Relaxed structures from a DFT study of an ordered monolayer of the alkene C13H24 (Si-H* + R-CH=CH2 → Si-CH2CH2R*, R = undec-10-enyl) on Si(100)-(2×1), with one H on each dimer atom; 3.38 molecules per nm², 2 per cell

They can include metastable forms, forms that only their symmetry keeps from distorting, and reference structures, such as a clean host or a free molecule. Many lattices were held, and may come from another functional. Learned potentials proposed many of the starting structures, and made any amorphous part.

A free molecule (13 C and 24 H atoms), relaxed in rev-vdW-DF2:
37
pbc="F F F"
C 0.228 -0.848 -7.281
C 0.353 0.109 -6.358
C -0.473 0.219 -5.113
C 0.366 0.101 -3.831
C -0.466 0.235 -2.556
C 0.364 0.117 -1.278
C -0.467 0.235 0
C 0.363 0.113 1.278
C -0.468 0.23 2.555
C 0.36 0.092 3.832
C -0.484 0.201 5.112
C 0.338 0.093 6.359
C 0.21 -0.864 7.281
H 0.872 -0.885 -8.161
H -0.529 -1.632 -7.187
H 1.128 0.876 -6.488
H -0.994 1.196 -5.101
H -1.257 -0.558 -5.117
H 0.889 -0.873 -3.833
H 1.156 0.875 -3.839
H -0.993 1.209 -2.562
H -1.255 -0.541 -2.552
H 0.898 -0.852 -1.278
H 1.148 0.898 -1.278
H -1.251 -0.545 -0.001
H -1.001 1.205 0.001
H 1.148 0.893 1.279
H 0.895 -0.857 1.276
H -1.259 -0.544 2.549
H -0.994 1.204 2.563
H 0.887 -0.88 3.83
H 1.147 0.869 3.847
H -1.263 -0.581 5.11
H -1.01 1.175 5.101
H 1.112 0.861 6.491
H -0.546 -1.648 7.184
H 0.85 -0.899 8.166

A free molecule (13 C and 24 H atoms), relaxed in rev-vdW-DF2:
37
pbc="F F F"
C -0.459 0.679 -7.245
C -0.415 -0.255 -6.291
C 0.448 -0.197 -5.068
C -0.368 -0.175 -3.766
C 0.507 -0.149 -2.513
C -0.296 -0.122 -1.213
C 0.578 -0.082 0.04
C -0.223 -0.049 1.342
C 0.655 -0.005 2.593
C -0.144 0.029 3.896
C 0.75 0.071 5.132
C 0.05 0.11 6.459
C -1.27 0.111 6.662
H -1.121 0.589 -8.108
H 0.171 1.571 -7.194
H -1.067 -1.135 -6.377
H 1.115 -1.08 -5.047
H 1.1 0.694 -5.114
H -1.03 -1.061 -3.735
H -1.034 0.707 -3.774
H 1.171 0.736 -2.55
H 1.175 -1.031 -2.513
H -0.956 -1.01 -1.172
H -0.968 0.758 -1.218
H 1.239 0.805 -0.004
H 1.248 -0.962 0.047
H -0.883 -0.936 1.389
H -0.895 0.831 1.335
H 1.314 0.883 2.544
H 1.326 -0.884 2.598
H -0.812 0.909 3.892
H -0.801 -0.859 3.945
H 1.423 0.949 5.067
H 1.432 -0.802 5.122
H 0.712 0.14 7.333
H -1.986 0.082 5.838
H -1.685 0.141 7.671

A free molecule (13 C and 24 H atoms), relaxed in rev-vdW-DF2:
37
pbc="F F F"
C 1.369 -0.007 -6.575
C 0.045 0.003 -6.406
C -0.69 0.008 -5.096
C 0.172 0.003 -3.836
C -0.66 0.005 -2.553
C 0.184 0.005 -1.28
C -0.652 0.002 0
C 0.184 -0.001 1.279
C -0.662 -0.001 2.553
C 0.169 -0.004 3.837
C -0.695 -0.006 5.095
C 0.037 -0.005 6.405
C 1.361 -0.003 6.577
H 1.81 -0.011 -7.573
H 2.064 -0.012 -5.732
H -0.596 0.008 -7.297
H -1.363 0.889 -5.076
H -1.374 -0.863 -5.076
H 0.832 -0.884 -3.843
H 0.839 0.885 -3.841
H -1.326 0.889 -2.549
H -1.326 -0.88 -2.548
H 0.852 -0.878 -1.283
H 0.849 0.89 -1.282
H -1.319 0.886 0.002
H -1.318 -0.881 -0.003
H 0.851 0.882 1.283
H 0.848 -0.887 1.28
H -1.329 -0.884 2.546
H -1.327 0.884 2.549
H 0.832 0.88 3.845
H 0.832 -0.889 3.842
H -1.372 -0.883 5.074
H -1.375 0.869 5.074
H -0.605 -0.006 7.294
H 2.058 -0.002 5.736
H 1.8 -0.002 7.576

A slab (26 C, 60 H and 28 Si atoms), relaxed in rev-vdW-DF2 with the first 16 atoms held:
114
Lattice="8.1537 -2.7179 0 5.4358 5.4358 0 0 0 48" pbc="T T F"
H 4.632 -0.804 1
H 0.806 0.806 1.006
H 6.239 0.804 1
H 1.912 1.912 1.006
H 7.35 1.914 1
H 3.523 3.524 1.006
H 8.957 3.522 1
H 4.63 4.63 1.006
Si 0 0 1.928
Si 5.436 0 1.928
Si 2.718 2.718 1.928
Si 8.154 2.718 1.928
Si 6.795 -1.359 3.287
Si 4.077 1.359 3.287
Si 9.513 1.359 3.287
Si 6.795 4.077 3.287
Si 2.74 -0.022 4.649
Si 5.458 2.695 4.648
Si 8.13 0.022 4.656
Si 10.848 2.739 4.656
Si 1.358 1.351 5.939
Si 4.076 4.069 5.939
Si 4.073 -1.354 6.095
Si 6.791 1.364 6.096
Si 2.719 2.707 7.266
Si 5.437 5.425 7.265
Si 5.422 0.016 7.501
Si 8.14 2.733 7.501
Si 6.87 -1.407 8.733
Si 9.588 1.311 8.733
Si 3.995 1.428 8.786
Si 6.713 4.146 8.786
Si 8.678 -0.492 9.934
Si 11.396 2.226 9.933
Si 2.193 0.506 10.021
Si 4.911 3.224 10.02
H 8.347 -0.14 11.355
H 5.534 0.66 11.388
H 11.065 2.58 11.354
H 8.25 3.377 11.389
H 4.25 -1.12 11.775
H 6.969 1.6 11.774
C 2.415 0.022 11.861
C 5.132 2.74 11.861
C 5.917 1.444 12.074
C 8.634 4.16 12.075
H 1.388 -0.075 12.266
H 4.105 2.642 12.266
H 2.877 0.859 12.416
H 5.594 3.577 12.416
H 6.324 -1.131 12.918
H 9.039 1.585 12.922
H 7.732 -0.19 13.391
H 10.447 2.526 13.392
C 5.872 0.9 13.508
C 8.588 3.618 13.509
C 6.679 -0.391 13.662
C 9.395 2.327 13.664
H 4.818 0.724 13.798
H 7.534 3.442 13.799
H 3.534 -1.051 14.21
H 6.254 1.667 14.208
H 9.777 -0.322 14.409
H 12.496 2.393 14.405
H 8.501 -2.101 14.787
H 11.217 0.619 14.793
C 7.468 -2.308 15.128
C 6.645 -1.019 15.053
C 10.184 0.412 15.132
C 9.362 1.701 15.057
H 5.599 -1.229 15.346
H 8.315 1.491 15.35
H 7.03 -0.296 15.798
H 9.746 2.425 15.8
H 2.39 0.461 15.884
H 5.113 3.178 15.879
H 3.879 1.357 16.186
H 6.601 4.074 16.183
C 10.226 -0.215 16.526
C 12.947 2.502 16.522
C 2.856 1.19 16.575
C 5.577 3.907 16.571
H 9.195 -0.388 16.888
H 11.916 2.329 16.885
H 7.959 -2.213 17.233
H 10.674 0.505 17.238
H 5.893 1.244 17.34
H 8.613 3.964 17.342
H 4.702 -0.626 17.6
H 7.419 2.089 17.596
C 3.684 -0.753 18.013
C 2.938 0.58 17.975
C 6.401 1.963 18.01
C 5.657 3.297 17.971
H 1.916 0.44 18.371
H 4.633 3.157 18.365
H 3.427 1.298 18.661
H 6.144 4.014 18.658
H 6.668 -0.743 18.755
H 9.384 1.976 18.757
C 7.119 -0.005 19.432
C 6.495 1.359 19.419
C 9.837 2.714 19.432
C 9.213 4.077 19.421
H 5.468 1.292 19.832
H 8.186 4.01 19.833
H 4.334 -0.685 20.095
H 7.053 2.033 20.091
H 8.54 -1.401 20.157
C 8.148 -0.381 20.195
H 11.261 1.318 20.152
C 10.869 2.338 20.192
H 8.636 0.313 20.885
H 11.358 3.032 20.88

A slab (26 C, 60 H and 28 Si atoms), relaxed in rev-vdW-DF2 with the first 16 atoms held:
114
Lattice="5.4358 -5.4358 0 5.4358 5.4358 0 0 0 48" pbc="T T F"
H 3.521 -1.914 1
H 4.632 -0.804 1
H 0.806 0.806 1.006
H 6.239 0.804 1
H 1.912 1.912 1.006
H 7.35 1.914 1
H 3.524 3.523 1.006
H 4.63 4.63 1.006
Si 2.718 -2.718 1.928
Si 0 0 1.928
Si 5.436 0 1.928
Si 2.718 2.718 1.928
Si 4.077 -4.077 3.287
Si 1.359 -1.359 3.287
Si 6.795 -1.359 3.287
Si 4.077 1.359 3.287
Si 5.413 -2.692 4.663
Si 2.74 -0.024 4.661
Si 8.13 0.021 4.662
Si 5.461 2.694 4.652
Si 4.082 4.07 5.944
Si 1.36 1.36 5.953
Si 4.074 -1.356 6.119
Si 6.79 1.364 6.107
Si 10.866 0 7.277
Si 2.736 2.706 7.281
Si 5.432 0.013 7.526
Si 8.144 2.718 7.526
Si 6.888 -1.419 8.75
Si 1.288 -1.267 8.783
Si 9.566 1.268 8.78
Si 4.002 1.43 8.819
Si 5.945 -3.214 9.949
Si 4.933 3.247 10.023
Si 8.618 -0.487 10.068
Si 2.193 0.517 10.053
H 5.619 -2.843 11.367
H 5.407 2.83 11.396
H 3.528 -1.739 11.567
H 7.663 1.166 11.619
C 7.955 0.109 11.771
C 2.442 0.112 11.904
H 4.55 -0.37 12.01
H 7.019 -0.441 11.984
C 3.579 -0.856 12.234
H 1.475 -0.307 12.248
H 2.573 1.065 12.452
H 9.938 0.298 12.655
H 3.702 3.27 12.671
C 8.922 -0.029 12.955
H 4.981 -2.918 13.302
C 8.993 -1.455 13.506
C 3.564 -1.336 13.691
H 2.661 -1.961 13.849
H 8.615 0.655 13.769
H 8.019 -1.719 13.961
H 5.695 -1.466 14.006
C 4.813 -2.134 14.063
H 5.241 1.755 14.061
H 5.621 4.196 14.111
H 3.459 -0.466 14.367
C 4.676 3.792 14.527
H 6.198 -4.333 14.895
C 4.905 2.338 14.943
H 3.946 1.885 15.263
C 4.773 -2.799 15.438
H 4.458 4.402 15.426
H 3.886 -3.461 15.501
H 6.748 0.265 15.582
C 6.035 -3.614 15.723
H 6.912 -2.937 15.714
H 6.861 2.73 15.788
C 5.928 2.205 16.071
H 4.64 -2.032 16.225
C 6.256 0.76 16.443
H 2.033 -0.429 16.482
H 5.315 0.202 16.618
C 6.007 -4.372 17.05
H 5.545 2.736 16.965
H 5.14 -5.063 17.063
H 8.115 -1.205 17.095
C 1.856 0.279 17.315
H 2.713 0.981 17.306
H 8.053 1.264 17.546
C 7.149 0.638 17.68
H 5.839 -3.656 17.877
C 7.567 -0.802 17.972
H 3.438 -1.872 18.133
H 6.662 -1.43 18.083
H 4.025 2.72 18.525
C 1.854 -0.488 18.638
H 6.615 1.052 18.559
H 6.492 4.18 18.618
C 3.196 -1.155 18.94
H 3.998 -0.391 18.93
H 9.319 -0.294 19.146
C 8.434 -0.955 19.222
C 3.463 3.032 19.43
H 1.593 0.202 19.465
H 2.584 2.366 19.497
H 4.764 -3.43 19.908
H 7.868 -0.619 20.109
C 3.231 -1.883 20.293
H 7.853 2.801 20.313
C 4.547 -2.558 20.54
C 4.332 2.846 20.636
H 5.21 3.503 20.703
H 3.024 -1.161 21.103
C 5.462 -2.154 21.426
H 6.419 -2.667 21.546
H 3.238 1.298 21.588
C 4.106 1.964 21.614
H 5.284 -1.288 22.07
H 4.77 1.875 22.475

A slab (26 C, 60 H and 28 Si atoms), relaxed in rev-vdW-DF2 with the first 16 atoms held:
114
Lattice="5.4358 -5.4358 0 5.4358 5.4358 0 0 0 48" pbc="T T F"
H 3.521 -1.914 1
H 4.632 -0.804 1
H 0.806 0.806 1.006
H 6.239 0.804 1
H 1.912 1.912 1.006
H 7.35 1.914 1
H 3.524 3.523 1.006
H 4.63 4.63 1.006
Si 2.718 -2.718 1.928
Si 0 0 1.928
Si 5.436 0 1.928
Si 2.718 2.718 1.928
Si 4.077 -4.077 3.287
Si 1.359 -1.359 3.287
Si 6.795 -1.359 3.287
Si 4.077 1.359 3.287
Si 5.413 -2.696 4.66
Si 2.742 -0.025 4.663
Si 8.129 0.025 4.652
Si 5.458 2.696 4.662
Si 9.506 -1.352 5.945
Si 1.356 1.357 5.952
Si 4.082 -1.362 6.117
Si 6.799 1.356 6.107
Si 8.147 -2.709 7.276
Si 10.862 0.002 7.284
Si 5.446 0 7.526
Si 8.16 2.705 7.524
Si 4.156 -4.152 8.808
Si 6.863 -1.444 8.799
Si 4.017 1.455 8.763
Si 6.712 4.133 8.764
Si 2.209 0.51 9.949
Si 8.672 -0.525 10.024
Si 5.948 -3.233 10.058
Si 4.969 3.195 10.06
H 8.235 -0.098 11.405
H 2.549 0.153 11.368
H 4.423 -1.104 11.574
H 5.762 1.473 11.633
C 5.506 2.539 11.783
C 5.664 -2.855 11.912
H 3.525 -2.542 12.066
H 6.44 3.043 12.092
H 6.596 -2.369 12.263
C 4.459 -1.975 12.255
H 3.421 2.552 12.435
H 5.606 -3.82 12.452
H 10.155 -0.577 12.782
C 4.429 2.709 12.869
H 2.919 -0.022 13.319
H 7.856 -0.765 13.534
C 4.495 4.083 13.541
H 4.543 1.928 13.644
C 4.48 -1.465 13.703
H 5.338 -0.773 13.819
H 2.358 -1.478 14.144
C 3.19 -0.747 14.109
H 5.353 4.096 14.24
C 8.652 -0.963 14.279
H 4.676 -2.308 14.393
H 9.419 1.029 14.647
H 7.025 1.395 14.8
H 1.84 1.508 14.846
H 8.294 -1.816 14.887
C 8.828 0.259 15.18
C 3.276 0.004 15.438
H 4.168 0.662 15.423
C 2.038 0.857 15.722
C 7.513 0.881 15.653
H 1.148 0.206 15.816
H 6.813 0.082 15.967
H 9.434 -0.031 16.06
H 6.245 -2.157 16.335
H 3.441 -0.706 16.27
H 6.216 3.338 16.295
H 3.105 -2.886 16.571
C 7.708 1.861 16.811
H 3.087 2.347 16.883
C 2.173 1.724 16.974
C 6.409 -2.797 17.225
C 6.465 2.682 17.152
H 5.492 -3.409 17.326
H 5.596 2.006 17.275
H 8.032 1.294 17.707
H 5.274 -0.312 17.823
H 2.337 1.078 17.858
H 5.345 5.171 17.85
H 2.12 -1.297 18.326
H 7.505 -1.315 18.36
C 6.634 3.531 18.413
C 6.578 -1.914 18.462
C 5.402 -0.967 18.706
H 4.511 3.878 18.721
C 5.452 4.459 18.69
H 4.463 -1.545 18.798
H 4.407 1.617 19.23
H 6.792 2.865 19.284
H 4.443 -3.835 19.438
H 6.726 -2.554 19.353
H 6.585 0.384 19.89
C 5.59 -0.097 19.957
H 1.152 0.316 19.992
C 5.604 5.242 20.004
C 4.544 0.965 20.103
C 9.953 0.818 20.205
H 5.613 -0.734 20.861
H 5.625 4.537 20.854
C 9.078 0.822 21.214
C 3.788 1.18 21.183
H 3.053 1.988 21.215
H 8.302 1.586 21.3
H 9.111 0.059 21.998
H 3.878 0.557 22.077
